Relaxed structures from a DFT study of V on Ir's site at the 1/2⟨110⟩ edge dislocation in Ir (Fm-3m)

They can include metastable forms and reference structures, such as a clean host or a free molecule. Learned potentials proposed many of the starting structures, and made any amorphous part.

The defect in the dipole's cell (Ir743V), relaxed in PBEsol with the first 502 atoms held:
744
Lattice="42.242 0 0 0.0701 26.5451 2.3458 0 0 9.383" pbc="T T T"
Ir 19.674 1.133 0.743
Ir 2.668 1.22 0.73
Ir 16.853 1.278 0.72
Ir 5.489 1.352 0.706
Ir 8.315 1.439 0.677
Ir 11.181 1.449 0.669
Ir 14.026 1.4 0.69
Ir 39.026 7.532 0.736
Ir 22.84 7.565 0.741
Ir 41.702 7.654 0.747
Ir 30.897 0.72 0.81
Ir 33.708 0.748 0.805
Ir 28.086 0.762 0.802
Ir 36.507 0.834 0.788
Ir 25.286 0.861 0.784
Ir 22.484 0.992 0.763
Ir 39.303 0.955 0.769
Ir 42.103 1.085 0.75
Ir 20.177 7.7 0.76
Ir 2.107 7.796 0.775
Ir 17.555 7.863 0.803
Ir 4.707 7.96 0.83
Ir 7.276 8.044 0.896
Ir 9.841 8.022 0.949
Ir 12.414 8.031 0.931
Ir 14.977 8.009 0.867
Ir 6.8 3.602 1.431
Ir 9.733 3.622 1.377
Ir 12.665 3.618 1.392
Ir 26.747 3.003 1.547
Ir 23.969 3.109 1.533
Ir 37.836 3.08 1.538
Ir 21.181 3.238 1.515
Ir 40.616 3.198 1.523
Ir 1.162 3.329 1.503
Ir 18.383 3.382 1.49
Ir 3.962 3.468 1.474
Ir 15.565 3.534 1.456
Ir 40.283 9.813 1.522
Ir 0.686 9.95 1.541
Ir 21.604 9.854 1.529
Ir 29.52 2.937 1.554
Ir 32.292 2.931 1.555
Ir 35.063 2.984 1.55
Ir 18.97 10.005 1.554
Ir 3.313 10.1 1.57
Ir 5.931 10.223 1.606
Ir 13.737 10.248 1.623
Ir 16.351 10.158 1.589
Ir 8.541 10.271 1.633
Ir 11.137 10.272 1.638
Ir 0.492 16.664 1.564
Ir 19.172 16.71 1.567
Ir 3.149 16.787 1.577
Ir 16.514 16.827 1.579
Ir 5.818 16.881 1.584
Ir 8.494 16.936 1.588
Ir 11.169 16.945 1.59
Ir 13.844 16.908 1.586
Ir 8.284 5.759 2.011
Ir 11.192 5.761 1.983
Ir 14.15 5.728 2.069
Ir 17.116 5.632 2.23
Ir 5.264 5.703 2.182
Ir 30.916 5.138 2.314
Ir 25.435 5.249 2.306
Ir 28.178 5.171 2.312
Ir 33.652 5.159 2.313
Ir 36.393 5.227 2.308
Ir 39.138 5.327 2.3
Ir 22.684 5.359 2.296
Ir 41.892 5.447 2.288
Ir 19.923 5.49 2.277
Ir 2.424 5.579 2.26
Ir 41.544 12.115 2.315
Ir 20.355 12.164 2.323
Ir 1.937 12.261 2.339
Ir 21.048 25.434 2.341
Ir 40.864 25.39 2.347
Ir 1.424 25.523 2.329
Ir 4.221 25.648 2.309
Ir 18.241 25.573 2.321
Ir 7.017 25.749 2.291
Ir 15.44 25.696 2.301
Ir 9.823 25.798 2.282
Ir 12.638 25.779 2.285
Ir 17.726 12.317 2.352
Ir 4.569 12.395 2.368
Ir 15.094 12.433 2.383
Ir 7.204 12.476 2.398
Ir 9.835 12.503 2.415
Ir 12.462 12.49 2.409
Ir 1.739 18.95 2.353
Ir 17.926 18.993 2.353
Ir 4.428 19.056 2.357
Ir 7.128 19.131 2.358
Ir 15.235 19.091 2.356
Ir 9.832 19.166 2.358
Ir 12.534 19.152 2.358
Ir 23.864 25.29 2.364
Ir 38.052 25.254 2.368
Ir 6.901 1.404 3.036
Ir 12.611 1.437 3.022
Ir 9.741 1.451 3.015
Ir 26.686 0.806 3.139
Ir 35.109 0.785 3.143
Ir 23.885 0.924 3.119
Ir 37.904 0.892 3.124
Ir 40.702 1.019 3.105
Ir 21.08 1.062 3.099
Ir 1.263 1.153 3.086
Ir 18.266 1.205 3.077
Ir 4.078 1.289 3.065
Ir 15.44 1.345 3.052
Ir 24.181 7.507 3.083
Ir 37.68 7.48 3.08
Ir 21.505 7.63 3.094
Ir 40.367 7.59 3.086
Ir 0.788 7.722 3.104
Ir 18.86 7.777 3.123
Ir 3.413 7.877 3.145
Ir 0.554 14.429 3.126
Ir 19.109 14.479 3.132
Ir 3.196 14.561 3.144
Ir 16.465 14.604 3.149
Ir 0.226 21.094 3.146
Ir 19.435 21.139 3.143
Ir 2.979 21.211 3.135
Ir 5.723 21.307 3.128
Ir 13.938 21.339 3.125
Ir 16.682 21.254 3.132
Ir 8.463 21.368 3.123
Ir 11.2 21.38 3.123
Ir 29.49 0.733 3.153
Ir 32.305 0.725 3.155
Ir 16.264 7.949 3.179
Ir 5.994 8.019 3.209
Ir 13.695 8.034 3.247
Ir 5.849 14.661 3.157
Ir 8.505 14.715 3.168
Ir 11.159 14.723 3.171
Ir 13.813 14.687 3.163
Ir 8.557 8.041 3.273
Ir 11.129 8.018 3.297
Ir 8.262 3.624 3.741
Ir 11.193 3.619 3.722
Ir 19.783 3.308 3.849
Ir 2.56 3.398 3.836
Ir 5.374 3.54 3.803
Ir 16.979 3.456 3.82
Ir 14.134 3.597 3.773
Ir 30.906 2.926 3.9
Ir 28.134 2.964 3.897
Ir 33.677 2.951 3.899
Ir 36.449 3.028 3.89
Ir 25.36 3.052 3.886
Ir 39.225 3.137 3.877
Ir 22.576 3.172 3.871
Ir 42.009 3.262 3.859
Ir 20.285 9.927 3.886
Ir 41.608 9.879 3.876
Ir 2.001 10.024 3.9
Ir 17.659 10.085 3.916
Ir 4.623 10.17 3.934
Ir 1.818 16.728 3.917
Ir 4.482 16.838 3.927
Ir 17.845 16.773 3.92
Ir 7.156 16.914 3.933
Ir 9.832 16.946 3.935
Ir 12.507 16.933 3.934
Ir 15.18 16.873 3.929
Ir 40.962 23.214 3.93
Ir 1.507 23.342 3.911
Ir 20.944 23.258 3.926
Ir 18.154 23.39 3.906
Ir 4.286 23.459 3.897
Ir 7.058 23.548 3.886
Ir 15.374 23.501 3.892
Ir 9.83 23.593 3.882
Ir 12.601 23.575 3.884
Ir 15.043 10.213 3.953
Ir 7.238 10.257 3.968
Ir 9.84 10.274 3.984
Ir 12.435 10.265 3.979
Ir 9.744 5.763 4.33
Ir 6.777 5.737 4.43
Ir 12.648 5.752 4.35
Ir 15.676 5.691 4.517
Ir 24.061 5.301 4.647
Ir 37.765 5.274 4.65
Ir 21.305 5.423 4.634
Ir 40.514 5.385 4.641
Ir 1.031 5.513 4.623
Ir 3.833 5.646 4.58
Ir 18.526 5.561 4.604
Ir 5.619 25.703 4.646
Ir 14.04 25.745 4.637
Ir 8.418 25.781 4.63
Ir 11.232 25.798 4.628
Ir 29.547 5.148 4.66
Ir 32.284 5.142 4.66
Ir 26.807 5.205 4.655
Ir 35.022 5.188 4.657
Ir 0.62 12.187 4.672
Ir 19.04 12.241 4.683
Ir 3.253 12.332 4.699
Ir 5.886 12.443 4.729
Ir 16.41 12.382 4.713
Ir 13.778 12.468 4.744
Ir 0.401 18.888 4.692
Ir 19.265 18.933 4.693
Ir 3.081 19.006 4.701
Ir 16.582 19.046 4.701
Ir 5.777 19.098 4.703
Ir 13.885 19.127 4.703
Ir 8.48 19.154 4.704
Ir 11.183 19.165 4.704
Ir 39.46 25.323 4.703
Ir 22.454 25.363 4.698
Ir 19.644 25.504 4.677
Ir 42.266 25.457 4.684
Ir 2.823 25.587 4.665
Ir 16.84 25.638 4.656
Ir 8.52 12.495 4.755
Ir 11.148 12.501 4.761
Ir 19.675 1.132 5.434
Ir 42.103 1.085 5.442
Ir 2.668 1.22 5.422
Ir 16.853 1.279 5.411
Ir 5.489 1.353 5.398
Ir 8.315 1.439 5.369
Ir 11.181 1.449 5.36
Ir 14.027 1.4 5.381
Ir 39.026 7.532 5.428
Ir 22.84 7.565 5.433
Ir 41.702 7.653 5.439
Ir 30.897 0.719 5.501
Ir 33.708 0.748 5.496
Ir 28.086 0.762 5.494
Ir 36.507 0.834 5.479
Ir 25.286 0.861 5.475
Ir 22.484 0.992 5.455
Ir 39.303 0.955 5.46
Ir 20.177 7.7 5.451
Ir 2.107 7.796 5.467
Ir 17.555 7.863 5.494
Ir 4.706 7.96 5.521
Ir 1.874 14.498 5.481
Ir 17.789 14.546 5.487
Ir 4.521 14.617 5.497
Ir 7.177 14.694 5.509
Ir 9.832 14.725 5.517
Ir 12.485 14.711 5.514
Ir 15.139 14.652 5.502
Ir 41.089 21.03 5.501
Ir 20.814 21.075 5.497
Ir 1.604 21.155 5.486
Ir 18.057 21.2 5.483
Ir 4.352 21.263 5.477
Ir 7.094 21.343 5.471
Ir 15.309 21.3 5.474
Ir 9.832 21.38 5.468
Ir 12.568 21.366 5.469
Ir 7.276 8.044 5.588
Ir 9.841 8.022 5.641
Ir 12.414 8.031 5.622
Ir 14.977 8.009 5.559
Ir 15.564 3.534 6.148
Ir 6.8 3.602 6.122
Ir 9.733 3.622 6.068
Ir 12.665 3.618 6.084
Ir 29.52 2.937 6.245
Ir 32.292 2.931 6.246
Ir 26.747 3.003 6.238
Ir 35.063 2.984 6.241
Ir 23.969 3.109 6.225
Ir 37.836 3.08 6.229
Ir 21.181 3.238 6.207
Ir 40.616 3.198 6.214
Ir 1.162 3.329 6.194
Ir 18.384 3.381 6.181
Ir 3.962 3.468 6.166
Ir 40.283 9.813 6.213
Ir 0.686 9.95 6.232
Ir 21.604 9.854 6.221
Ir 18.97 10.005 6.245
Ir 2.897 23.403 6.249
Ir 16.763 23.449 6.244
Ir 5.673 23.508 6.236
Ir 13.988 23.544 6.232
Ir 8.444 23.577 6.229
Ir 11.215 23.592 6.228
Ir 3.313 10.1 6.262
Ir 5.931 10.223 6.298
Ir 13.737 10.248 6.314
Ir 16.351 10.158 6.28
Ir 8.541 10.271 6.324
Ir 11.137 10.272 6.33
Ir 0.492 16.664 6.256
Ir 19.172 16.71 6.259
Ir 3.149 16.787 6.269
Ir 16.514 16.827 6.271
Ir 5.818 16.881 6.276
Ir 8.494 16.936 6.28
Ir 11.169 16.945 6.281
Ir 13.844 16.908 6.277
Ir 39.565 23.145 6.288
Ir 22.343 23.187 6.283
Ir 0.115 23.28 6.266
Ir 19.548 23.326 6.261
Ir 8.284 5.759 6.702
Ir 11.192 5.761 6.675
Ir 14.15 5.728 6.76
Ir 17.116 5.632 6.922
Ir 5.264 5.703 6.873
Ir 30.916 5.138 7.006
Ir 25.435 5.249 6.998
Ir 28.178 5.17 7.004
Ir 33.652 5.159 7.005
Ir 36.393 5.227 7
Ir 39.138 5.327 6.992
Ir 22.684 5.359 6.987
Ir 41.892 5.447 6.98
Ir 19.923 5.49 6.968
Ir 2.424 5.579 6.952
Ir 41.544 12.115 7.006
Ir 20.355 12.164 7.015
Ir 1.936 12.261 7.031
Ir 17.726 12.317 7.043
Ir 1.739 18.95 7.044
Ir 17.926 18.993 7.044
Ir 4.428 19.056 7.048
Ir 7.128 19.131 7.049
Ir 15.235 19.091 7.048
Ir 9.832 19.166 7.05
Ir 12.534 19.152 7.049
Ir 21.048 25.434 7.033
Ir 40.864 25.39 7.039
Ir 1.424 25.523 7.02
Ir 4.221 25.648 7.001
Ir 18.241 25.573 7.013
Ir 7.017 25.749 6.983
Ir 15.441 25.696 6.992
Ir 9.823 25.798 6.973
Ir 12.638 25.779 6.977
Ir 4.569 12.395 7.059
Ir 15.094 12.433 7.075
Ir 7.204 12.476 7.089
Ir 9.835 12.503 7.106
Ir 12.462 12.49 7.101
Ir 23.864 25.29 7.055
Ir 38.052 25.254 7.06
Ir 15.44 1.345 7.743
Ir 6.901 1.405 7.728
Ir 12.611 1.437 7.714
Ir 9.741 1.451 7.706
Ir 29.49 0.733 7.845
Ir 32.305 0.726 7.846
Ir 26.686 0.806 7.831
Ir 35.109 0.785 7.834
Ir 23.885 0.924 7.811
Ir 37.904 0.892 7.816
Ir 40.702 1.019 7.797
Ir 21.08 1.062 7.791
Ir 1.264 1.153 7.778
Ir 18.266 1.205 7.769
Ir 4.078 1.289 7.756
Ir 24.181 7.507 7.775
Ir 37.68 7.48 7.772
Ir 21.505 7.63 7.786
Ir 40.367 7.59 7.777
Ir 0.788 7.722 7.796
Ir 18.86 7.777 7.815
Ir 3.413 7.877 7.837
Ir 0.554 14.429 7.817
Ir 19.109 14.479 7.824
Ir 3.196 14.561 7.835
Ir 16.465 14.604 7.841
Ir 5.849 14.661 7.849
Ir 0.226 21.094 7.838
Ir 19.435 21.139 7.835
Ir 2.979 21.211 7.827
Ir 5.723 21.307 7.819
Ir 13.938 21.339 7.817
Ir 16.682 21.254 7.824
Ir 8.463 21.368 7.815
Ir 11.2 21.38 7.814
Ir 16.264 7.949 7.87
Ir 5.994 8.019 7.9
Ir 13.695 8.034 7.938
Ir 8.505 14.715 7.86
Ir 11.159 14.723 7.863
Ir 13.813 14.687 7.855
Ir 8.558 8.041 7.964
Ir 11.129 8.018 7.988
Ir 8.262 3.625 8.433
Ir 11.194 3.619 8.413
Ir 19.783 3.308 8.541
Ir 2.56 3.398 8.527
Ir 5.374 3.54 8.494
Ir 16.979 3.456 8.511
Ir 14.134 3.597 8.465
Ir 30.906 2.926 8.592
Ir 28.134 2.964 8.589
Ir 33.677 2.951 8.591
Ir 36.449 3.028 8.582
Ir 25.359 3.052 8.578
Ir 39.225 3.137 8.568
Ir 22.576 3.172 8.562
Ir 42.009 3.262 8.551
Ir 20.285 9.927 8.577
Ir 41.608 9.879 8.567
Ir 2.001 10.024 8.591
Ir 17.659 10.085 8.608
Ir 4.623 10.17 8.625
Ir 15.043 10.213 8.644
Ir 1.818 16.728 8.609
Ir 4.482 16.838 8.619
Ir 17.845 16.773 8.612
Ir 7.156 16.914 8.624
Ir 9.832 16.946 8.627
Ir 12.507 16.933 8.625
Ir 15.18 16.873 8.62
Ir 40.962 23.214 8.622
Ir 1.507 23.342 8.603
Ir 20.944 23.258 8.617
Ir 18.154 23.39 8.598
Ir 4.286 23.459 8.588
Ir 7.058 23.548 8.577
Ir 15.374 23.501 8.583
Ir 9.83 23.593 8.574
Ir 12.601 23.575 8.575
Ir 7.238 10.257 8.659
Ir 9.84 10.274 8.675
Ir 12.435 10.265 8.671
Ir 9.744 5.764 9.022
Ir 12.648 5.752 9.041
Ir 6.776 5.737 9.122
Ir 15.676 5.691 9.209
Ir 26.807 5.205 9.347
Ir 35.022 5.188 9.348
Ir 24.061 5.301 9.339
Ir 37.765 5.274 9.342
Ir 21.305 5.423 9.326
Ir 40.515 5.385 9.332
Ir 1.031 5.513 9.315
Ir 3.833 5.646 9.271
Ir 18.526 5.561 9.295
Ir 16.84 25.638 9.348
Ir 5.619 25.703 9.337
Ir 14.04 25.745 9.329
Ir 8.418 25.781 9.322
Ir 11.232 25.798 9.319
Ir 29.547 5.148 9.351
Ir 32.284 5.142 9.352
Ir 0.62 12.187 9.363
Ir 19.04 12.241 9.374
Ir 3.253 12.332 9.39
Ir 5.886 12.443 9.421
Ir 16.41 12.382 9.404
Ir 8.52 12.495 9.446
Ir 13.777 12.468 9.436
Ir 0.401 18.888 9.384
Ir 19.265 18.933 9.385
Ir 3.081 19.006 9.393
Ir 16.582 19.046 9.392
Ir 5.777 19.098 9.395
Ir 13.885 19.127 9.395
Ir 8.48 19.154 9.395
Ir 11.183 19.165 9.395
Ir 39.46 25.323 9.395
Ir 22.454 25.363 9.389
Ir 19.644 25.504 9.369
Ir 42.266 25.457 9.375
Ir 2.823 25.587 9.356
Ir 11.148 12.501 9.452
Ir 1.874 14.498 10.172
Ir 17.789 14.546 10.179
Ir 4.521 14.617 10.188
Ir 7.177 14.694 10.201
Ir 9.832 14.725 10.209
Ir 12.485 14.711 10.206
Ir 15.139 14.652 10.194
Ir 41.089 21.03 10.192
Ir 20.814 21.075 10.189
Ir 1.604 21.155 10.178
Ir 18.057 21.2 10.175
Ir 4.352 21.263 10.168
Ir 7.094 21.343 10.162
Ir 15.309 21.3 10.166
Ir 9.832 21.38 10.16
Ir 12.568 21.366 10.161
Ir 2.897 23.403 10.941
Ir 16.763 23.449 10.936
Ir 5.673 23.508 10.928
Ir 13.988 23.544 10.924
Ir 8.444 23.577 10.92
Ir 11.215 23.592 10.92
Ir 39.565 23.145 10.979
Ir 22.343 23.187 10.975
Ir 0.115 23.28 10.957
Ir 19.548 23.326 10.952
Ir 28.224 7.383 0.734
Ir 30.926 7.353 0.732
Ir 33.63 7.372 0.733
Ir 36.332 7.436 0.734
Ir 25.526 7.457 0.736
Ir 26.925 9.635 1.506
Ir 29.597 9.581 1.502
Ir 32.274 9.575 1.502
Ir 34.948 9.617 1.505
Ir 24.258 9.728 1.515
Ir 37.621 9.699 1.511
Ir 27.057 16.294 1.477
Ir 34.851 16.274 1.473
Ir 24.437 16.409 1.515
Ir 37.472 16.373 1.51
Ir 40.095 16.521 1.542
Ir 21.813 16.567 1.547
Ir 30.959 18.505 2.138
Ir 25.826 18.546 2.245
Ir 28.39 18.484 2.181
Ir 33.529 18.475 2.175
Ir 36.092 18.516 2.238
Ir 28.292 11.827 2.271
Ir 30.942 11.783 2.275
Ir 33.594 11.815 2.269
Ir 25.636 11.899 2.284
Ir 36.252 11.873 2.281
Ir 22.99 12.017 2.301
Ir 38.903 11.98 2.296
Ir 23.236 18.715 2.306
Ir 38.679 18.672 2.301
Ir 41.312 18.822 2.337
Ir 20.598 18.867 2.339
Ir 29.523 25.075 2.417
Ir 32.396 25.07 2.419
Ir 35.228 25.13 2.395
Ir 26.692 25.153 2.39
Ir 29.638 14.032 3.022
Ir 32.259 14.026 3.02
Ir 27.006 14.075 3.046
Ir 34.891 14.055 3.041
Ir 26.874 7.416 3.08
Ir 29.575 7.362 3.079
Ir 32.278 7.356 3.079
Ir 34.981 7.399 3.079
Ir 37.527 14.145 3.073
Ir 24.373 14.18 3.079
Ir 21.743 14.33 3.109
Ir 40.16 14.284 3.102
Ir 36.878 20.833 3.233
Ir 25.019 20.865 3.223
Ir 22.201 21.006 3.165
Ir 39.701 20.964 3.17
Ir 28.015 20.783 3.39
Ir 33.873 20.768 3.402
Ir 30.95 20.753 3.462
Ir 28.261 9.602 3.85
Ir 30.935 9.576 3.847
Ir 33.611 9.591 3.849
Ir 25.742 16.343 3.842
Ir 28.349 16.266 3.81
Ir 30.955 16.25 3.798
Ir 33.559 16.253 3.806
Ir 36.165 16.314 3.836
Ir 25.589 9.676 3.856
Ir 36.286 9.653 3.853
Ir 22.929 9.787 3.867
Ir 38.954 9.752 3.861
Ir 38.784 16.446 3.872
Ir 23.125 16.488 3.877
Ir 20.495 16.641 3.904
Ir 41.413 16.594 3.9
Ir 35.338 22.937 3.995
Ir 26.569 22.962 3.988
Ir 23.744 23.113 3.953
Ir 38.165 23.075 3.957
Ir 29.486 22.898 4.054
Ir 32.415 22.894 4.058
Ir 29.675 18.489 4.501
Ir 32.244 18.487 4.497
Ir 29.615 11.807 4.617
Ir 32.269 11.801 4.616
Ir 34.925 11.836 4.62
Ir 26.962 11.855 4.623
Ir 37.579 11.922 4.634
Ir 24.311 11.954 4.638
Ir 27.11 18.498 4.559
Ir 34.809 18.479 4.553
Ir 24.536 18.626 4.625
Ir 37.382 18.587 4.618
Ir 40.225 12.045 4.65
Ir 21.671 12.088 4.657
Ir 21.922 18.795 4.671
Ir 39.99 18.75 4.668
Ir 25.278 25.218 4.721
Ir 36.641 25.188 4.725
Ir 28.106 25.105 4.752
Ir 30.959 25.068 4.768
Ir 33.816 25.09 4.755
Ir 28.224 7.383 5.425
Ir 30.926 7.355 5.422
Ir 33.63 7.372 5.425
Ir 36.33 7.438 5.426
Ir 25.527 7.46 5.428
Ir 28.321 14.042 5.38
Ir 30.948 14.023 5.368
Ir 33.576 14.03 5.377
Ir 25.69 14.12 5.41
Ir 36.208 14.093 5.405
Ir 38.844 14.211 5.433
Ir 23.058 14.252 5.44
Ir 20.427 14.406 5.467
Ir 41.478 14.357 5.46
Ir 23.604 20.934 5.532
Ir 38.296 20.896 5.538
Ir 26.496 20.816 5.647
Ir 35.386 20.794 5.665
Ir 29.487 20.763 5.784
Ir 32.411 20.756 5.789
Ir 26.926 9.636 6.199
Ir 29.599 9.581 6.194
Ir 32.272 9.575 6.194
Ir 34.948 9.618 6.197
Ir 24.257 9.728 6.206
Ir 37.622 9.699 6.203
Ir 29.667 16.243 6.175
Ir 32.241 16.237 6.173
Ir 27.057 16.292 6.169
Ir 34.851 16.271 6.165
Ir 24.438 16.409 6.204
Ir 37.471 16.372 6.198
Ir 40.095 16.521 6.233
Ir 21.813 16.567 6.237
Ir 25.152 23.037 6.315
Ir 36.756 23.004 6.319
Ir 28.012 22.917 6.368
Ir 30.953 22.891 6.407
Ir 33.889 22.904 6.376
Ir 30.959 18.446 6.858
Ir 25.827 18.544 6.941
Ir 28.396 18.488 6.87
Ir 33.522 18.479 6.865
Ir 36.091 18.514 6.934
Ir 28.285 11.814 6.962
Ir 30.942 11.803 6.96
Ir 33.6 11.802 6.96
Ir 25.635 11.899 6.976
Ir 36.253 11.873 6.973
Ir 22.989 12.017 6.992
Ir 38.904 11.979 6.987
Ir 23.236 18.715 6.997
Ir 38.678 18.672 6.992
Ir 41.312 18.822 7.028
Ir 20.598 18.867 7.03
Ir 29.526 25.076 7.109
Ir 32.393 25.069 7.111
Ir 35.229 25.132 7.087
Ir 26.691 25.155 7.083
Ir 29.647 14.05 7.725
Ir 32.25 14.044 7.724
Ir 27.008 14.074 7.737
Ir 34.89 14.054 7.733
Ir 26.874 7.415 7.772
Ir 29.576 7.363 7.77
Ir 32.277 7.358 7.77
Ir 34.981 7.399 7.771
Ir 37.527 14.143 7.764
Ir 24.373 14.178 7.77
Ir 21.743 14.33 7.8
Ir 40.16 14.284 7.793
Ir 36.878 20.833 7.924
Ir 25.018 20.864 7.912
Ir 22.201 21.006 7.857
Ir 39.701 20.964 7.861
Ir 30.949 20.735 8.137
Ir 28.02 20.778 8.092
Ir 33.872 20.764 8.102
Ir 28.262 9.601 8.543
Ir 30.935 9.58 8.539
Ir 33.61 9.589 8.542
Ir 25.59 9.677 8.548
Ir 36.285 9.653 8.545
Ir 33.516 16.249 8.496
Ir 25.742 16.342 8.533
Ir 28.392 16.261 8.498
V 30.955 16.285 8.483
Ir 36.166 16.313 8.527
Ir 22.929 9.787 8.558
Ir 38.954 9.752 8.553
Ir 38.776 16.445 8.563
Ir 23.133 16.487 8.568
Ir 20.5 16.641 8.595
Ir 41.408 16.594 8.591
Ir 23.744 23.113 8.643
Ir 38.165 23.075 8.648
Ir 29.495 22.894 8.745
Ir 32.407 22.889 8.747
Ir 35.336 22.934 8.688
Ir 26.571 22.959 8.681
Ir 29.675 18.461 9.182
Ir 32.244 18.458 9.18
Ir 34.808 18.477 9.244
Ir 29.619 11.811 9.304
Ir 32.266 11.805 9.303
Ir 34.922 11.839 9.312
Ir 26.965 11.858 9.314
Ir 37.578 11.922 9.325
Ir 24.312 11.953 9.329
Ir 40.225 12.045 9.342
Ir 21.671 12.088 9.348
Ir 27.111 18.495 9.252
Ir 24.536 18.628 9.316
Ir 37.382 18.588 9.31
Ir 21.923 18.795 9.363
Ir 39.99 18.75 9.36
Ir 28.106 25.102 9.443
Ir 33.815 25.087 9.446
Ir 25.278 25.217 9.413
Ir 36.641 25.187 9.417
Ir 30.959 25.069 9.461
Ir 30.949 14.041 10.044
Ir 28.325 14.047 10.069
Ir 33.572 14.034 10.066
Ir 25.691 14.122 10.098
Ir 36.208 14.095 10.093
Ir 38.844 14.211 10.125
Ir 23.058 14.252 10.131
Ir 20.427 14.406 10.158
Ir 41.478 14.357 10.152
Ir 23.603 20.935 10.224
Ir 38.296 20.897 10.229
Ir 26.485 20.814 10.334
Ir 35.393 20.793 10.355
Ir 29.515 20.758 10.483
Ir 32.386 20.751 10.486
Ir 29.67 16.257 10.808
Ir 32.238 16.252 10.806
Ir 25.151 23.037 11.006
Ir 36.757 23.003 11.011
Ir 28.017 22.907 11.057
Ir 30.954 22.906 11.103
Ir 33.883 22.895 11.065
